Relaxed surfaces of ZnGa5O8 (F-43m)

Miller indices refer to the conventional cell with roughly a = 8.5 Å. A slab's termination, or an adsorbate's site, needn't be the most stable one. Unless it was free, the lattice is the bulk crystal's, which may come from another functional.

A (111) slab (15 Ga, 24 O and 3 Zn atoms), relaxed in r2SCAN with the first 16 atoms held:
42
Lattice="5.943 0 0 -2.9715 5.1468 0 0 0 27.8737" pbc="T T F"
Ga 0 0 11.199
Ga 2.971 1.716 11.822
Zn 0 3.431 12.412
O 2.971 0.164 13.076
O 1.628 2.491 13.076
O 4.315 2.491 13.076
O 0 0 13.171
Ga 1.5 0.866 14.226
Ga 4.443 0.866 14.226
Ga 2.971 3.415 14.226
O 2.971 1.716 15.271
O 0 1.572 15.394
O -1.611 4.361 15.394
O 1.611 4.361 15.394
Ga 0 3.431 16.051
Ga 0 0 16.675
Ga 0 3.431 6.697
Zn 0 0 7.97
O 0 1.868 8.25
O -1.354 4.213 8.25
O 1.354 4.213 8.25
O 2.971 1.716 8.522
Ga -1.475 2.58 9.335
Ga 1.475 2.58 9.335
Ga 0 5.134 9.335
O 0 3.431 10.415
O 1.566 0.904 10.617
O 4.377 0.904 10.617
O 2.971 3.338 10.617
Zn 2.971 1.716 17.247
O 1.351 0.78 17.831
O 4.592 0.78 17.831
O 2.971 3.587 17.831
O 0 3.431 17.922
Ga 0 1.688 19.104
Ga -1.509 4.303 19.104
Ga 1.509 4.303 19.104
O 0 0 19.997
O -1.433 2.604 20.038
O 1.433 2.604 20.038
O 0 5.085 20.038
Ga 2.971 1.716 20.222

A (111) slab (30 Ga, 48 O and 6 Zn atoms), relaxed in r2SCAN with the first 34 atoms held:
84
Lattice="5.943 0 0 0 10.2936 0 0 0 28.4973" pbc="T T F"
Ga 0 0 11.199
Ga 2.971 5.147 11.199
Ga 2.971 1.716 11.822
Ga 0 6.862 11.822
Zn 0 3.431 12.412
Zn 2.971 8.578 12.412
O 2.971 0.164 13.076
O 1.628 2.491 13.076
O 4.315 2.491 13.076
O 0 5.311 13.076
O 1.344 7.638 13.076
O 4.599 7.638 13.076
O 0 0 13.171
O 2.971 5.147 13.171
Ga 1.5 0.866 14.226
Ga 4.443 0.866 14.226
Ga 2.971 3.415 14.226
Ga 1.472 6.013 14.226
Ga 4.471 6.013 14.226
Ga 0 8.562 14.226
O 2.971 1.716 15.271
O 0 6.862 15.271
O 0 1.572 15.394
O 1.611 4.361 15.394
O 4.332 4.361 15.394
O 2.971 6.718 15.394
O 1.361 9.508 15.394
O 4.582 9.508 15.394
Ga 0 3.431 16.051
Ga 2.971 8.578 16.051
Ga 0 0 16.675
Ga 2.971 5.147 16.675
Zn 2.971 1.716 17.264
Zn 0 6.862 17.264
Ga 0 3.457 6.762
Zn 0 0.031 7.959
Zn 2.971 5.119 8.007
O 0 1.894 8.275
O 1.348 4.202 8.307
O 4.595 4.202 8.307
O 2.971 6.911 8.419
O 1.548 9.411 8.362
O 4.395 9.411 8.362
O 2.971 1.728 8.581
O 0 6.852 8.596
Ga 2.971 10.241 9.239
Ga 1.521 7.765 9.264
Ga 4.422 7.765 9.264
Ga 1.464 2.566 9.374
Ga 4.478 2.566 9.374
Ga 0 5.137 9.397
O 2.971 8.593 10.447
O 0 3.422 10.456
O 1.54 0.946 10.679
O 4.403 0.946 10.679
O 2.971 3.349 10.662
O 1.391 5.998 10.696
O 4.552 5.998 10.696
O 0 8.489 10.696
O 1.335 0.802 17.783
O 4.608 0.802 17.783
O 2.971 3.593 17.813
O 1.616 5.919 17.823
O 4.326 5.919 17.823
O 0 8.741 17.827
O 0 3.46 17.875
O 2.971 8.56 17.881
Ga 0 1.694 19.035
Ga 1.536 4.274 19.092
Ga 4.407 4.274 19.092
Ga 2.971 6.853 19.091
Ga 1.483 9.511 19.126
Ga 4.46 9.511 19.126
O 2.971 0.022 19.932
O 0 0.029 19.987
O 2.971 5.162 19.982
O 1.538 7.764 20.014
O 4.405 7.764 20.014
O 1.369 2.633 20.056
O 4.574 2.633 20.056
O 0 5.085 20.056
Ga 0 6.88 20.175
Ga 2.971 1.649 21.001
Ga 0 3.069 21.736

A (100) slab (30 Ga, 48 O and 6 Zn atoms), relaxed in r2SCAN with the first 30 atoms held:
84
Lattice="8.4047 0 0 0 8.4047 0 0 0 26.547" pbc="T T F"
Ga 2.101 2.101 11.172
Ga 6.303 6.303 11.172
O 5.353 1.151 12.123
O 7.254 3.051 12.123
O 1.151 5.353 12.123
O 3.051 7.254 12.123
Ga 7.344 1.06 12.213
Ga 5.263 3.142 12.213
Ga 3.142 5.263 12.213
Ga 1.06 7.344 12.213
O 0.962 0.962 12.311
O 3.24 3.24 12.311
O 5.165 5.165 12.311
O 7.442 7.442 12.311
Zn 4.202 0 13.273
Zn 0 4.202 13.273
O 7.442 0.962 14.236
O 5.165 3.24 14.236
O 3.24 5.165 14.236
O 0.962 7.442 14.236
Ga 1.06 1.06 14.334
Ga 3.142 3.142 14.334
Ga 5.263 5.263 14.334
Ga 7.344 7.344 14.334
O 3.051 1.151 14.424
O 1.151 3.051 14.424
O 7.254 5.353 14.424
O 5.353 7.254 14.424
Ga 6.303 2.101 15.375
Ga 2.101 6.303 15.375
Ga 6.303 2.101 6.844
O 1.19 1.221 8.009
O 3.013 2.982 8.009
O 5.423 5.392 8.01
O 7.184 7.215 8.01
O 5.178 0.975 8.205
Ga 3.094 1.091 8.187
Ga 1.108 3.112 8.187
O 7.429 3.227 8.205
O 0.822 5.025 8.217
Ga 7.314 5.311 8.187
Ga 5.293 7.296 8.187
O 3.38 7.582 8.217
Zn 4.189 4.216 8.923
Zn 0.014 8.391 8.923
Ga 5.29 1.088 10.137
Ga 7.317 3.115 10.137
Ga 1.083 5.285 10.103
Ga 3.12 7.322 10.103
O 3.234 0.989 10.193
O 0.968 3.214 10.193
O 7.416 5.171 10.194
O 3.063 5.342 10.23
O 1.139 7.265 10.23
O 5.191 7.436 10.194
O 7.272 1.132 10.25
O 5.335 3.07 10.25
O 1.139 1.139 16.317
O 3.063 3.063 16.317
O 5.335 5.334 16.297
O 7.272 7.273 16.297
O 5.191 0.968 16.353
Ga 3.12 1.083 16.444
Ga 1.083 3.12 16.444
O 7.416 3.234 16.353
O 0.968 5.191 16.354
Ga 7.317 5.29 16.41
Ga 5.29 7.317 16.41
O 3.234 7.416 16.354
Zn 0.014 0.013 17.624
Zn 4.189 4.189 17.624
O 3.38 0.822 18.33
O 0.822 3.38 18.33
O 7.429 5.178 18.342
O 5.178 7.429 18.342
Ga 5.293 1.108 18.359
Ga 7.314 3.094 18.359
Ga 1.108 5.293 18.36
Ga 3.094 7.314 18.36
O 7.184 1.189 18.537
O 5.423 3.013 18.537
O 3.013 5.423 18.538
O 1.19 7.184 18.538
Ga 6.303 6.303 19.703
